Relaxed point defects in CsAlTe2 (C2/c)

Each is one defect in a periodic cell, named by the atoms that it adds and removes. Nearby atoms may have rearranged, and its site needn't be the most stable one. Unless it was free, the lattice is the bulk crystal's, which may come from another functional.

Be in place of one Al atom (Al15BeCs16Te32, charge -1), relaxed in r2SCAN+rVV10:
64
Lattice="11.9055 0 0.0033 0 11.9057 0 -2.9691 0 17.648" pbc="T T T"
Te 11.242 3.656 1.432
Te 8.201 6.687 1.405
Te 5.197 9.684 1.358
Te 2.165 0.821 1.478
Cs 5.149 3.677 1.846
Cs 11.21 9.736 1.848
Cs 8.262 0.804 1.923
Cs 2.176 6.625 1.922
Al 3.694 11.194 2.945
Be 0.723 2.26 3.011
Al 9.744 5.147 2.956
Al 6.685 8.204 2.961
Te -0.655 0.723 4.345
Te 5.2 0.833 4.424
Te 2.259 3.629 4.353
Te 8.095 3.747 4.432
Te 5.227 6.595 4.4
Te 11.137 6.795 4.438
Te 2.155 9.685 4.424
Te 8.294 9.661 4.401
Al 9.741 2.226 5.79
Al 0.753 5.144 5.787
Al 3.749 8.194 5.831
Al 6.69 11.139 5.826
Cs 2.19 0.785 6.904
Cs 8.206 6.67 6.937
Cs -0.751 9.751 6.949
Cs 5.152 3.74 6.95
Te 8.198 0.741 7.394
Te 2.234 6.684 7.393
Te -0.752 3.732 7.456
Te 5.235 9.657 7.455
Te 3.727 2.228 10.186
Te 6.698 5.206 10.231
Te 9.682 8.187 10.186
Te 0.747 11.167 10.232
Cs 9.667 2.223 10.607
Cs 3.709 8.172 10.609
Cs 0.754 5.214 10.667
Cs 6.707 11.168 10.673
Al 2.252 0.764 11.814
Al 5.197 3.697 11.815
Al 8.209 6.712 11.809
Al -0.759 9.66 11.813
Te 0.639 2.244 13.232
Te 6.81 2.216 13.234
Te -2.214 5.1 13.225
Te 3.72 5.311 13.235
Te 0.853 8.179 13.231
Te 6.595 8.186 13.233
Te 3.728 11.055 13.233
Te 9.661 11.267 13.235
Al 5.192 0.759 14.668
Al 2.254 3.702 14.668
Al -0.759 6.716 14.664
Al 8.203 9.651 14.669
Cs 6.732 5.179 15.841
Cs 0.718 11.19 15.837
Cs -2.222 2.225 15.899
Cs 3.731 8.176 15.864
Te 0.751 5.217 16.243
Te 6.688 11.149 16.247
Te 3.725 2.232 16.297
Te -2.227 8.186 16.295

Be in place of one Al atom (Al15BeCs16Te32, charge +1), relaxed in r2SCAN+rVV10:
64
Lattice="11.9055 0 0.0033 0 11.9057 0 -2.9691 0 17.648" pbc="T T T"
Te 11.195 3.671 1.336
Te 8.208 6.673 1.349
Te 5.177 9.705 1.341
Te 2.174 0.793 1.427
Cs 5.104 3.631 1.742
Cs 11.245 9.784 1.745
Cs 8.189 0.758 1.809
Cs 2.206 6.682 1.802
Be 0.706 2.278 2.631
Al 9.716 5.159 2.915
Al 6.687 8.187 2.887
Al 3.698 11.177 2.968
Te 8.065 3.706 4.331
Te 5.181 6.528 4.291
Te 11.162 6.816 4.334
Te 8.344 9.687 4.3
Te 5.189 0.855 4.423
Te 2.114 9.678 4.414
Te -0.235 1.19 4.775
Te 1.763 3.186 4.771
Al 3.752 8.149 5.747
Al 6.723 11.122 5.752
Al 9.618 2.478 5.979
Al 0.485 5.254 5.968
Cs 8.091 6.778 6.901
Cs 5.254 3.705 7.034
Cs -0.719 9.642 7.029
Cs 2.628 0.323 7.229
Te 8.315 0.641 7.344
Te 2.324 6.551 7.331
Te 5.329 9.543 7.376
Te -1.11 4.082 7.668
Te 3.709 2.266 10.218
Te 6.696 5.21 10.224
Te 9.671 8.178 10.178
Te 0.716 11.163 10.26
Cs 3.72 8.143 10.621
Cs 9.654 2.169 10.683
Cs 0.787 5.223 10.749
Cs 6.719 11.142 10.686
Al 2.247 0.762 11.823
Al 5.205 3.72 11.829
Al 8.205 6.709 11.801
Al -0.781 9.634 11.824
Te 0.634 2.242 13.229
Te 6.799 2.206 13.22
Te -2.216 5.096 13.203
Te 0.847 8.172 13.233
Te 6.584 8.182 13.213
Te 3.736 11.041 13.201
Te 9.654 11.249 13.243
Te 3.722 5.317 13.254
Al 5.186 0.745 14.642
Al -0.768 6.704 14.645
Al 2.247 3.7 14.657
Al 8.183 9.639 14.655
Cs 6.722 5.193 15.739
Cs 0.734 11.174 15.75
Cs -2.226 2.221 15.81
Cs 3.725 8.19 15.825
Te 0.737 5.206 16.228
Te 6.675 11.144 16.23
Te 3.719 2.217 16.266
Te -2.254 8.162 16.268

Be in place of one Al atom (Al15BeCs16Te32, atomic moments summing to 0.6 μB), relaxed in r2SCAN+rVV10:
64
Lattice="11.9055 0 0.0033 0 11.9057 0 -2.9691 0 17.648" pbc="T T T"
Te 11.192 3.682 1.346
Te 2.17 0.81 1.418
Te 8.193 6.687 1.367
Te 5.177 9.696 1.355
Cs 5.093 3.633 1.814
Cs 11.243 9.784 1.819
Cs 8.286 0.806 1.892
Cs 2.164 6.591 1.89
Be 0.681 2.28 2.748
Al 9.716 5.163 2.928
Al 6.679 8.199 2.917
Al 3.683 11.194 2.953
Te 5.2 0.835 4.422
Te 8.084 3.735 4.393
Te 5.204 6.562 4.355
Te 11.139 6.795 4.395
Te 2.138 9.672 4.418
Te 8.316 9.668 4.358
Te -0.444 0.918 4.501
Te 2.066 3.415 4.505
Al 3.749 8.172 5.803
Al 6.706 11.129 5.801
Al 9.707 2.325 5.858
Al 0.655 5.172 5.85
Cs 8.191 6.68 6.941
Cs 5.169 3.741 6.987
Cs -0.757 9.732 6.985
Cs 2.435 0.535 7.087
Te 8.238 0.707 7.373
Te 2.264 6.639 7.374
Te 5.281 9.6 7.43
Te -0.87 3.852 7.54
Te 3.726 2.245 10.219
Te 6.699 5.208 10.242
Te 9.678 8.188 10.187
Te 0.733 11.162 10.258
Cs 3.713 8.158 10.624
Cs 9.651 2.206 10.655
Cs 0.762 5.226 10.713
Cs 6.711 11.162 10.689
Al 2.25 0.763 11.829
Al 5.203 3.71 11.837
Al 8.209 6.718 11.813
Al -0.769 9.646 11.829
Te 0.64 2.249 13.237
Te 6.801 2.209 13.242
Te -2.218 5.106 13.229
Te 3.711 5.313 13.248
Te 0.849 8.174 13.242
Te 6.592 8.19 13.231
Te 3.734 11.054 13.231
Te 9.655 11.259 13.243
Al 5.188 0.753 14.677
Al 2.25 3.702 14.679
Al -0.764 6.713 14.671
Al 8.196 9.647 14.676
Cs -2.225 2.228 15.842
Cs 6.714 5.202 15.775
Cs 0.724 11.182 15.786
Cs 3.723 8.185 15.852
Te 3.719 2.225 16.302
Te 0.743 5.215 16.251
Te -2.236 8.178 16.298
Te 6.683 11.144 16.255
